Relaxed structures from a DFT study of interstitial Cu in Al2O3 (R-3c)

They can include metastable forms and reference structures, such as a clean host or a free molecule. Learned potentials proposed many of the starting structures, and made any amorphous part.

A periodic cell (Al76CuO114, charge +3, net moment 2 μB), relaxed in HSE06:
191
Lattice="4.7529 10.9763 -4.3267 7.1293 -9.6043 -4.3267 -11.8822 -1.372 -4.3267" pbc="T T T"
O -0.734 -1.499 -11.928
O 1.665 0.114 -11.928
O -0.931 1.385 -11.928
Al 0 0 -11.24
Al 0.002 -2.77 -10.598
Al -2.4 1.383 -10.598
Al 2.397 1.387 -10.598
O 0.765 -1.264 -9.802
O -1.477 -0.031 -9.802
O 0.712 1.295 -9.802
O -1.645 -5.368 -9.737
O -3.827 -4.105 -9.737
O 0.926 -4.113 -9.724
O 3.117 -2.878 -9.742
O -1.634 -2.835 -9.721
O -4.051 -1.26 -9.742
O 5.468 -1.262 -9.737
O 3.272 0.003 -9.721
O -4.025 1.254 -9.724
O 5.472 1.259 -9.737
O -1.638 2.832 -9.721
O 3.099 2.858 -9.724
O -3.827 4.109 -9.737
O 0.934 4.138 -9.742
O -1.641 5.367 -9.737
Al -4.75 -5.48 -8.902
Al 0.001 -5.492 -8.895
Al -2.436 -1.378 -8.943
Al 2.411 -1.421 -8.943
Al 7.121 -1.374 -8.902
Al -4.757 2.745 -8.895
Al 4.756 2.747 -8.895
Al 0.025 2.798 -8.943
Al -2.371 6.854 -8.902
Al 0 0 -8.771
Al -4.745 -8.207 -8.409
Al -2.377 -4.127 -8.428
Al 2.379 -4.131 -8.415
Al -4.767 0.005 -8.415
Al 4.763 0.005 -8.428
Al 9.48 -0.006 -8.409
Al -2.386 4.122 -8.428
Al 2.388 4.126 -8.415
Al -4.735 8.213 -8.409
O -0.915 -9.605 -7.568
O -3.093 -8.337 -7.573
O -5.479 -6.743 -7.568
O -0.723 -6.749 -7.568
O -3.296 -5.483 -7.578
O 1.45 -5.477 -7.558
O -5.479 -4.225 -7.58
O -0.734 -4.238 -7.576
O 4.024 -4.219 -7.574
O -3.079 -2.621 -7.575
O 1.654 -2.602 -7.566
O 6.398 -2.632 -7.58
O -5.666 -1.375 -7.574
O 3.809 -1.356 -7.575
O 8.578 -1.373 -7.568
O -0.817 -1.346 -7.575
O -3.08 -0.131 -7.566
O 6.396 -0.113 -7.578
O 1.574 -0.034 -7.575
O -0.757 1.38 -7.575
O -5.469 1.483 -7.558
O 4.037 1.483 -7.576
O 8.766 1.489 -7.573
O 1.426 2.733 -7.566
O 6.206 2.749 -7.568
O -3.303 2.754 -7.576
O -5.484 4 -7.568
O -0.73 3.976 -7.575
O 4.018 3.994 -7.558
O 8.775 4.011 -7.568
O -7.861 5.594 -7.568
O -3.1 5.596 -7.578
O 1.642 5.594 -7.574
O -5.673 6.847 -7.573
O -0.92 6.857 -7.58
O -3.1 8.116 -7.568
Al -7.129 -6.85 -6.738
Al -2.372 -6.851 -6.739
Al 2.369 -6.853 -6.717
Al -4.773 -2.755 -6.735
Al 0.022 -2.838 -6.737
Al 4.772 -2.757 -6.735
Al 9.497 -2.749 -6.738
Al -7.119 1.375 -6.717
Al -2.469 1.4 -6.737
Al 2.447 1.438 -6.737
Al 7.119 1.371 -6.739
Al -4.747 5.48 -6.739
Al 0.001 5.511 -6.735
Al 4.75 5.478 -6.717
Al -2.368 9.599 -6.738
Cu 0 0 -6.49
Al -4.75 -5.478 -6.263
Al 7.119 -1.375 -6.263
Al -2.369 6.853 -6.263
Al 2.368 -9.599 -6.242
Al -0.001 -5.511 -6.245
Al 4.747 -5.48 -6.241
Al -7.119 -1.371 -6.241
Al -2.447 -1.438 -6.244
Al 2.469 -1.4 -6.244
Al -9.497 2.749 -6.242
Al -4.772 2.756 -6.245
Al -0.022 2.838 -6.244
Al 4.773 2.754 -6.245
Al 2.372 6.851 -6.241
Al 7.129 6.85 -6.242
O 3.1 -8.116 -5.412
O 0.92 -6.857 -5.4
O 5.673 -6.847 -5.407
O -1.642 -5.594 -5.406
O 3.1 -5.596 -5.402
O 7.861 -5.595 -5.413
O -8.776 -4.011 -5.413
O -4.019 -3.995 -5.422
O 0.73 -3.976 -5.405
O 5.484 -4 -5.412
O 3.303 -2.755 -5.404
O -6.206 -2.749 -5.412
O -1.426 -2.733 -5.414
O -8.767 -1.489 -5.407
O -4.037 -1.483 -5.404
O 5.469 -1.483 -5.422
O 0.757 -1.381 -5.405
O -1.574 0.034 -5.405
O -6.396 0.113 -5.402
O 3.08 0.131 -5.414
O 0.817 1.346 -5.405
O -8.579 1.373 -5.412
O -3.809 1.356 -5.405
O 5.666 1.375 -5.406
O -6.398 2.632 -5.4
O -1.654 2.602 -5.414
O 3.079 2.621 -5.405
O -4.024 4.219 -5.406
O 0.734 4.238 -5.404
O 5.479 4.225 -5.4
O -1.45 5.477 -5.422
O 3.296 5.483 -5.402
O 0.722 6.749 -5.412
O 5.478 6.743 -5.412
O 3.093 8.337 -5.407
O 0.914 9.605 -5.413
Al 4.735 -8.213 -4.572
Al -2.388 -4.126 -4.565
Al 2.385 -4.122 -4.553
Al -9.48 0.005 -4.572
Al -4.763 -0.005 -4.553
Al 4.767 -0.005 -4.565
Al -2.379 4.131 -4.565
Al 2.377 4.127 -4.553
Al 4.745 8.207 -4.572
Al 0 0 -4.209
Al 2.371 -6.854 -4.079
Al -4.756 -2.747 -4.085
Al 4.757 -2.745 -4.085
Al -7.121 1.374 -4.079
Al -0.001 5.492 -4.085
Al 4.75 5.48 -4.079
Al -0.025 -2.798 -4.037
Al -2.411 1.421 -4.037
Al 2.436 1.378 -4.037
O -3.099 -2.858 -3.257
O 1.638 -2.832 -3.26
O 4.025 -1.255 -3.257
O -3.272 -0.003 -3.26
O 1.633 2.835 -3.26
O -0.926 4.113 -3.257
O 1.641 -5.367 -3.243
O -0.935 -4.138 -3.239
O 3.826 -4.109 -3.243
O -5.472 -1.259 -3.243
O -0.712 -1.295 -3.178
O 1.477 0.031 -3.178
O -5.469 1.262 -3.243
O -0.765 1.264 -3.178
O 4.051 1.26 -3.239
O -3.117 2.878 -3.239
O 3.827 4.105 -3.243
O 1.645 5.368 -3.243
Al -2.398 -1.387 -2.382
Al 2.4 -1.383 -2.382
Al -0.003 2.77 -2.382
Al 0 0 -1.741
O 0.931 -1.385 -1.052
O -1.665 -0.114 -1.052
O 0.734 1.499 -1.052

A periodic cell (Al76CuO114, charge +2, net moment 1 μB), relaxed in HSE06:
191
Lattice="4.7529 10.9763 -4.3267 7.1293 -9.6043 -4.3267 -11.8822 -1.372 -4.3267" pbc="T T T"
O -0.733 -1.498 -11.93
O 1.661 0.112 -11.924
O -0.931 1.383 -11.926
Al -0.002 -0.001 -11.215
Al -0.001 -2.772 -10.601
Al -2.396 1.381 -10.596
Al 2.39 1.381 -10.59
O -1.651 -2.864 -9.754
O 0.759 -1.269 -9.803
O -1.478 -0.031 -9.81
O 0.71 1.276 -9.79
O -1.649 -5.379 -9.736
O -3.837 -4.115 -9.737
O 0.922 -4.117 -9.728
O 3.111 -2.871 -9.738
O -4.038 -1.264 -9.739
O 5.47 -1.261 -9.735
O 3.279 0.001 -9.725
O -4.023 1.256 -9.727
O 5.474 1.26 -9.736
O -1.642 2.838 -9.724
O 3.098 2.854 -9.723
O -3.827 4.112 -9.737
O 0.927 4.122 -9.731
O -1.643 5.368 -9.731
Al -4.759 -5.483 -8.895
Al -0.003 -5.496 -8.896
Al -2.407 -1.4 -8.928
Al 2.4 -1.404 -8.925
Al 7.122 -1.37 -8.899
Al -4.752 2.745 -8.895
Al 4.754 2.746 -8.893
Al 0.013 2.77 -8.912
Al -2.371 6.855 -8.897
Al -0.019 -0.026 -8.735
Al -4.747 -8.211 -8.406
Al -2.388 -4.135 -8.428
Al 2.376 -4.127 -8.416
Al -4.759 -0.001 -8.415
Al 4.758 0.005 -8.421
Al 9.483 -0.004 -8.412
Al -2.378 4.121 -8.42
Al 2.382 4.121 -8.412
Al -4.738 8.215 -8.409
O -0.903 -1.43 -7.664
O -0.916 -9.607 -7.567
O -3.097 -8.341 -7.568
O -0.724 -6.757 -7.567
O -5.483 -6.746 -7.565
O -3.302 -5.492 -7.572
O 1.451 -5.483 -7.564
O -0.741 -4.254 -7.582
O -5.487 -4.232 -7.575
O 4.022 -4.222 -7.573
O -3.111 -2.642 -7.578
O 1.645 -2.609 -7.571
O 6.397 -2.631 -7.578
O -5.673 -1.374 -7.573
O 3.813 -1.362 -7.572
O 8.576 -1.373 -7.574
O -3.088 -0.126 -7.567
O 1.597 -0.057 -7.578
O 6.396 -0.112 -7.576
O -0.75 1.414 -7.588
O -5.47 1.482 -7.563
O 4.035 1.485 -7.572
O 8.766 1.489 -7.577
O 1.437 2.734 -7.556
O 6.208 2.748 -7.569
O -3.301 2.753 -7.574
O -5.479 4.002 -7.57
O -0.726 3.983 -7.563
O 4.023 4.002 -7.565
O 8.774 4.01 -7.569
O -7.857 5.593 -7.577
O -3.1 5.597 -7.574
O 1.646 5.598 -7.573
O -5.672 6.847 -7.575
O -0.92 6.859 -7.577
O -3.101 8.116 -7.567
Al -0.006 -2.822 -6.764
Al -7.131 -6.854 -6.732
Al -2.374 -6.858 -6.732
Al 2.371 -6.856 -6.723
Al -4.776 -2.758 -6.736
Al 4.766 -2.753 -6.734
Al 9.5 -2.746 -6.738
Al -7.122 1.375 -6.723
Al -2.444 1.396 -6.738
Al 2.436 1.427 -6.716
Al 7.123 1.37 -6.735
Al -4.747 5.481 -6.736
Al 0.002 5.508 -6.733
Al 4.75 5.488 -6.727
Al -2.37 9.6 -6.734
Cu 0 0 -6.49
Al -4.751 -5.488 -6.253
Al -2.436 -1.427 -6.265
Al 7.121 -1.375 -6.257
Al -2.372 6.855 -6.257
Al 2.37 -9.6 -6.246
Al -0.002 -5.508 -6.247
Al 4.747 -5.482 -6.244
Al -7.123 -1.37 -6.245
Al 2.443 -1.396 -6.242
Al -9.5 2.746 -6.242
Al -4.767 2.753 -6.247
Al 0.006 2.821 -6.216
Al 4.776 2.758 -6.245
Al 2.373 6.858 -6.248
Al 7.13 6.854 -6.248
O 3.1 -8.116 -5.413
O 0.92 -6.86 -5.404
O 5.671 -6.847 -5.405
O -1.646 -5.599 -5.407
O 3.099 -5.597 -5.406
O 7.857 -5.593 -5.404
O -8.775 -4.01 -5.411
O -4.023 -4.002 -5.415
O 0.725 -3.983 -5.418
O 5.479 -4.002 -5.411
O 3.3 -2.754 -5.406
O -6.209 -2.749 -5.411
O -1.438 -2.734 -5.424
O -8.767 -1.489 -5.403
O -4.035 -1.486 -5.408
O 5.469 -1.483 -5.417
O 0.75 -1.414 -5.392
O -6.397 0.112 -5.405
O -1.598 0.057 -5.403
O 3.087 0.126 -5.413
O -8.577 1.372 -5.407
O -3.813 1.362 -5.408
O 5.672 1.374 -5.407
O -6.397 2.631 -5.403
O -1.646 2.609 -5.409
O 3.111 2.641 -5.402
O -4.023 4.221 -5.407
O 5.486 4.232 -5.405
O 0.741 4.254 -5.399
O -1.451 5.482 -5.416
O 3.301 5.491 -5.408
O 5.482 6.746 -5.416
O 0.723 6.757 -5.414
O 3.096 8.341 -5.412
O 0.915 9.607 -5.414
O 0.902 1.43 -5.317
Al 4.737 -8.215 -4.572
Al -2.383 -4.122 -4.569
Al 2.377 -4.121 -4.56
Al -9.483 0.004 -4.568
Al -4.759 -0.005 -4.56
Al 4.758 0.001 -4.565
Al -2.377 4.127 -4.565
Al 2.387 4.135 -4.552
Al 4.746 8.211 -4.574
Al 0.019 0.026 -4.245
Al 2.371 -6.855 -4.083
Al -0.014 -2.77 -4.069
Al -4.754 -2.746 -4.088
Al 4.752 -2.745 -4.085
Al -7.123 1.37 -4.081
Al -2.4 1.404 -4.055
Al 2.407 1.4 -4.053
Al 0.002 5.496 -4.084
Al 4.758 5.483 -4.085
O -3.099 -2.854 -3.257
O 1.642 -2.838 -3.256
O 4.023 -1.256 -3.253
O -3.28 -0.001 -3.255
O -0.923 4.117 -3.252
O 1.642 -5.368 -3.249
O -0.928 -4.122 -3.249
O 3.826 -4.112 -3.243
O -5.475 -1.26 -3.244
O -0.711 -1.276 -3.19
O 1.478 0.031 -3.17
O -5.471 1.26 -3.246
O -0.759 1.269 -3.177
O 4.038 1.263 -3.241
O -3.112 2.871 -3.243
O 1.65 2.864 -3.227
O 3.836 4.115 -3.243
O 1.649 5.379 -3.244
Al -2.391 -1.381 -2.39
Al 2.396 -1.381 -2.384
Al 0 2.772 -2.38
Al 0.002 0.001 -1.766
O 0.93 -1.383 -1.054
O -1.662 -0.112 -1.056
O 0.732 1.498 -1.051

A periodic cell (Al76CuO114, charge +1), relaxed in HSE06:
191
Lattice="4.7529 10.9763 -4.3267 7.1293 -9.6043 -4.3267 -11.8822 -1.372 -4.3267" pbc="T T T"
O -0.727 -1.483 -11.899
O 1.647 0.107 -11.9
O -0.925 1.371 -11.897
Al -0.004 -0.003 -11.06
Al 0.004 -2.742 -10.574
Al -2.379 1.37 -10.579
Al 2.375 1.355 -10.591
O 3.127 2.856 -9.791
O 0.91 4.096 -9.79
O -1.645 -5.367 -9.712
O -3.832 -4.108 -9.734
O 0.924 -4.115 -9.737
O -1.648 -2.852 -9.734
O 3.1 -2.854 -9.733
O -4.021 -1.263 -9.739
O 0.727 -1.262 -9.735
O 5.48 -1.26 -9.734
O -1.457 0.001 -9.735
O 3.297 0.003 -9.729
O -4.027 1.259 -9.738
O 0.725 1.255 -9.748
O 5.484 1.256 -9.735
O -1.655 2.855 -9.735
O -3.831 4.116 -9.734
O -1.646 5.375 -9.728
Al -4.765 -5.475 -8.897
Al 0.017 -5.485 -8.897
Al -2.378 -1.369 -8.895
Al 2.374 -1.374 -8.893
Al 7.128 -1.369 -8.894
Al -4.75 2.743 -8.894
Al -0.019 2.727 -8.91
Al 4.777 2.736 -8.909
Al -2.377 6.863 -8.893
Al 2.377 4.116 -8.673
Al -4.771 -8.236 -8.41
Al -2.371 -4.099 -8.41
Al 2.379 -4.114 -8.413
Al -4.753 -0.003 -8.414
Al -0.006 -0.008 -8.418
Al 4.753 -0.004 -8.413
Al 9.508 0.001 -8.414
Al -2.38 4.117 -8.413
Al -4.752 8.229 -8.413
O -0.921 -9.613 -7.573
O -3.109 -8.354 -7.595
O -5.488 -6.745 -7.573
O -0.717 -6.748 -7.595
O -3.304 -5.48 -7.595
O 1.459 -5.487 -7.573
O -5.484 -4.225 -7.573
O -0.721 -4.224 -7.573
O 4.025 -4.226 -7.572
O -3.104 -2.629 -7.57
O 1.649 -2.638 -7.568
O 6.398 -2.628 -7.572
O -5.674 -1.374 -7.572
O -0.924 -1.373 -7.572
O 3.83 -1.371 -7.57
O 8.585 -1.375 -7.579
O -3.109 -0.114 -7.574
O 1.641 -0.13 -7.574
O 6.402 -0.113 -7.573
O -5.484 1.485 -7.579
O -0.739 1.478 -7.571
O 4.025 1.496 -7.567
O 8.782 1.481 -7.574
O -3.299 2.744 -7.573
O 1.457 2.681 -7.643
O 6.218 2.737 -7.571
O -5.475 4.005 -7.572
O -0.717 3.998 -7.567
O 4.078 4.037 -7.642
O 8.779 4.002 -7.572
O -7.855 5.605 -7.56
O -3.102 5.6 -7.57
O 1.594 5.63 -7.642
O -5.673 6.859 -7.572
O -0.933 6.875 -7.574
O -3.109 8.122 -7.568
Al -2.377 -6.86 -6.851
Al -7.132 -6.862 -6.731
Al 2.38 -6.862 -6.733
Al -4.753 -2.74 -6.733
Al 0 -2.741 -6.731
Al 4.75 -2.743 -6.728
Al 9.507 -2.728 -6.717
Al 2.378 1.317 -6.736
Al -7.116 1.363 -6.717
Al -2.395 1.363 -6.733
Al 7.145 1.361 -6.733
Al -4.751 5.489 -6.728
Al -0.049 5.513 -6.735
Al 4.799 5.517 -6.736
Al -2.374 9.603 -6.731
Cu 2.375 4.115 -6.49
Al 2.379 -9.606 -6.252
Al -4.767 -5.479 -6.264
Al 0.015 -5.481 -6.264
Al -2.377 -1.369 -6.252
Al 4.749 -5.486 -6.247
Al -7.129 -1.377 -6.248
Al 2.375 -1.392 -6.248
Al 7.126 -1.371 -6.249
Al -4.751 2.745 -6.249
Al -0.047 2.715 -6.245
Al 4.801 2.718 -6.245
Al -2.393 6.871 -6.248
Al 2.374 6.915 -6.245
Al 7.147 6.868 -6.247
Al -9.506 2.744 -6.13
O -1.66 -5.58 -5.464
O 3.104 -8.122 -5.408
O 0.927 -6.86 -5.421
O 5.67 -6.862 -5.407
O 3.105 -5.6 -5.408
O 7.846 -5.601 -5.385
O -8.774 -4.002 -5.406
O -4.029 -4 -5.421
O 0.725 -4.007 -5.402
O 5.478 -4.002 -5.41
O -6.209 -2.743 -5.408
O -1.454 -2.739 -5.408
O 3.297 -2.749 -5.406
O -8.779 -1.488 -5.41
O -4.024 -1.483 -5.408
O 0.727 -1.485 -5.407
O 5.479 -1.486 -5.409
O -6.399 0.108 -5.407
O -1.649 0.114 -5.411
O 3.103 0.099 -5.409
O -8.579 1.363 -5.385
O -3.836 1.369 -5.412
O 0.932 1.378 -5.413
O 5.686 1.357 -5.407
O -6.395 2.628 -5.407
O -1.668 2.63 -5.407
O -4.027 4.229 -5.409
O 5.469 4.234 -5.413
O -1.466 5.495 -5.409
O 0.728 6.735 -5.413
O 5.491 6.754 -5.409
O 3.111 8.361 -5.407
O 0.923 9.603 -5.411
O 3.159 2.602 -5.338
O 0.674 4.195 -5.338
O 3.296 5.55 -5.338
Al 4.75 -8.235 -4.568
Al -2.382 -4.092 -4.583
Al 2.379 -4.118 -4.566
Al -9.511 -0.017 -4.57
Al -4.75 -0.001 -4.568
Al -0.003 -0.003 -4.567
Al 4.757 -0.009 -4.562
Al -2.387 4.117 -4.562
Al 4.758 8.24 -4.562
Al 2.377 4.116 -4.307
Al 2.386 -6.861 -4.092
Al -4.758 -2.735 -4.092
Al 0.002 -2.742 -4.086
Al 4.749 -2.744 -4.086
Al 2.382 1.347 -4.071
Al -7.117 1.358 -4.084
Al -2.379 1.373 -4.088
Al -0.025 5.495 -4.071
Al 4.771 5.505 -4.071
O -0.725 1.262 -3.252
O 1.667 -5.374 -3.247
O -0.932 -4.123 -3.24
O 3.836 -4.113 -3.241
O 1.648 -2.858 -3.243
O -3.104 -2.844 -3.245
O -5.48 -1.259 -3.245
O -0.727 -1.26 -3.246
O 4.023 -1.261 -3.246
O -3.298 0.005 -3.247
O 1.453 -0.005 -3.245
O -5.478 1.258 -3.244
O 4.028 1.255 -3.233
O 1.66 2.836 -3.19
O -3.106 2.856 -3.245
O -0.927 4.116 -3.233
O 3.843 4.136 -3.19
O 1.626 5.376 -3.19
Al -2.375 -1.353 -2.406
Al 2.376 -1.375 -2.402
Al -0.015 2.737 -2.39
Al 0 -0.003 -1.922
O 0.923 -1.372 -1.082
O -1.649 -0.107 -1.086
O 0.721 1.479 -1.081

A periodic cell (Al76CuO114, charge +3, net moment 2 μB), relaxed in DD-r2SCAN (32.2% exact exchange):
191
Lattice="4.7188 10.8976 -4.2966 7.0782 -9.5354 -4.2966 -11.797 -1.3622 -4.2966" pbc="T T T"
O -0.729 -1.488 -11.845
O 1.652 0.112 -11.845
O -0.924 1.375 -11.845
Al 0 0 -11.159
Al 0.002 -2.75 -10.526
Al -2.383 1.373 -10.526
Al 2.38 1.377 -10.526
O -1.634 -5.331 -9.669
O -3.801 -4.075 -9.668
O 0.918 -4.083 -9.656
O 3.094 -2.856 -9.672
O -1.621 -2.815 -9.653
O -4.021 -1.252 -9.672
O 0.759 -1.255 -9.735
O 5.429 -1.254 -9.668
O -1.467 -0.031 -9.735
O 3.247 0.003 -9.653
O -3.996 1.246 -9.656
O 0.707 1.285 -9.735
O 5.433 1.251 -9.669
O -1.627 2.811 -9.653
O 3.077 2.837 -9.656
O -3.8 4.08 -9.669
O 0.926 4.107 -9.672
O -1.629 5.329 -9.668
Al -2.416 -1.368 -8.878
Al 2.392 -1.408 -8.878
Al 0.023 2.776 -8.878
Al 0 -5.453 -8.832
Al -4.717 -5.441 -8.838
Al 7.07 -1.364 -8.838
Al -4.723 2.726 -8.832
Al 4.722 2.727 -8.832
Al -2.354 6.805 -8.838
Al 0 0 -8.713
Al -4.711 -8.148 -8.35
Al -2.361 -4.098 -8.369
Al 2.362 -4.101 -8.357
Al -4.733 0.005 -8.357
Al 4.728 0.004 -8.369
Al 9.412 -0.006 -8.35
Al -2.369 4.093 -8.369
Al 2.37 4.096 -8.357
Al -4.701 8.154 -8.35
O -0.907 -9.536 -7.515
O -3.072 -8.276 -7.52
O -5.44 -6.695 -7.515
O -0.718 -6.702 -7.515
O -3.272 -5.443 -7.525
O 1.44 -5.438 -7.505
O -5.44 -4.194 -7.527
O -0.73 -4.207 -7.523
O 3.994 -4.188 -7.521
O -3.056 -2.602 -7.521
O 1.639 -2.583 -7.512
O 6.352 -2.614 -7.527
O -5.624 -1.366 -7.521
O 8.517 -1.364 -7.515
O -0.808 -1.329 -7.52
O 3.78 -1.346 -7.521
O -3.057 -0.129 -7.512
O 6.35 -0.112 -7.525
O 1.553 -0.035 -7.52
O -0.747 1.363 -7.52
O -5.43 1.471 -7.505
O 4.008 1.471 -7.524
O 8.702 1.478 -7.52
O -3.279 2.735 -7.523
O 1.417 2.711 -7.512
O 6.162 2.729 -7.515
O -0.725 3.947 -7.521
O -5.445 3.972 -7.515
O 3.989 3.966 -7.505
O 8.711 3.982 -7.515
O -7.805 5.553 -7.515
O -3.078 5.555 -7.525
O 1.629 5.553 -7.521
O -5.632 6.798 -7.52
O -0.913 6.808 -7.527
O -3.078 8.058 -7.515
Al -7.078 -6.802 -6.69
Al -2.355 -6.802 -6.691
Al 2.352 -6.804 -6.67
Al 0.019 -2.818 -6.69
Al -4.739 -2.735 -6.687
Al 4.737 -2.736 -6.687
Al 9.429 -2.729 -6.69
Al -7.069 1.365 -6.67
Al -2.45 1.392 -6.69
Al 2.43 1.425 -6.69
Al 7.068 1.361 -6.691
Al -4.713 5.44 -6.691
Al 4.716 5.439 -6.67
Al 0 5.471 -6.687
Al -2.352 9.53 -6.69
Cu 0 0 -6.444
Al 2.351 -9.531 -6.199
Al -0.001 -5.471 -6.202
Al -4.717 -5.439 -6.219
Al 4.713 -5.441 -6.198
Al -7.068 -1.362 -6.198
Al -2.431 -1.426 -6.199
Al 2.449 -1.393 -6.199
Al 7.068 -1.365 -6.219
Al -9.43 2.729 -6.199
Al -4.738 2.736 -6.202
Al 4.738 2.735 -6.202
Al -0.019 2.818 -6.199
Al -2.353 6.804 -6.219
Al 2.355 6.802 -6.198
Al 7.077 6.801 -6.199
O 3.078 -8.059 -5.374
O 0.912 -6.808 -5.362
O 5.631 -6.798 -5.369
O -1.63 -5.553 -5.368
O 3.078 -5.555 -5.364
O 7.804 -5.554 -5.374
O -8.712 -3.983 -5.374
O -3.989 -3.967 -5.384
O 5.444 -3.972 -5.374
O 0.725 -3.947 -5.368
O -6.163 -2.729 -5.374
O -1.417 -2.711 -5.377
O 3.278 -2.736 -5.365
O -8.703 -1.478 -5.369
O -4.008 -1.472 -5.365
O 5.429 -1.472 -5.384
O 0.746 -1.363 -5.369
O -1.554 0.035 -5.369
O -6.35 0.112 -5.364
O 3.056 0.128 -5.377
O -3.781 1.345 -5.368
O 0.807 1.328 -5.369
O -8.518 1.363 -5.374
O 5.623 1.365 -5.368
O -6.352 2.614 -5.362
O -1.64 2.583 -5.377
O 3.055 2.601 -5.368
O -3.995 4.187 -5.368
O 0.729 4.206 -5.365
O 5.439 4.194 -5.362
O -1.441 5.437 -5.384
O 3.272 5.443 -5.364
O 0.717 6.701 -5.374
O 5.439 6.695 -5.374
O 3.071 8.276 -5.369
O 0.907 9.536 -5.374
Al 4.701 -8.154 -4.539
Al -2.371 -4.096 -4.532
Al 2.368 -4.093 -4.52
Al -9.412 0.005 -4.539
Al -4.729 -0.004 -4.52
Al 4.732 -0.005 -4.532
Al -2.362 4.101 -4.532
Al 2.36 4.097 -4.52
Al 4.711 8.148 -4.539
Al 0 0 -4.176
Al 2.354 -6.805 -4.051
Al -4.722 -2.727 -4.057
Al 4.722 -2.726 -4.057
Al -7.071 1.364 -4.051
Al 4.716 5.441 -4.051
Al -0.001 5.453 -4.057
Al -0.024 -2.776 -4.01
Al -2.393 1.408 -4.01
Al 2.415 1.368 -4.01
O 1.628 -5.329 -3.221
O -0.927 -4.108 -3.217
O 3.8 -4.08 -3.22
O -3.077 -2.837 -3.233
O 1.626 -2.811 -3.236
O -5.434 -1.251 -3.22
O -0.708 -1.286 -3.154
O 3.995 -1.246 -3.233
O -3.248 -0.004 -3.236
O 1.467 0.03 -3.154
O -5.43 1.254 -3.221
O -0.76 1.255 -3.154
O 4.02 1.251 -3.217
O 1.621 2.814 -3.236
O -3.094 2.856 -3.217
O -0.919 4.083 -3.233
O 3.8 4.075 -3.221
O 1.633 5.331 -3.22
Al -2.381 -1.378 -2.363
Al 2.383 -1.373 -2.363
Al -0.003 2.75 -2.363
Al 0 0 -1.729
O 0.923 -1.375 -1.044
O -1.653 -0.113 -1.044
O 0.728 1.487 -1.044
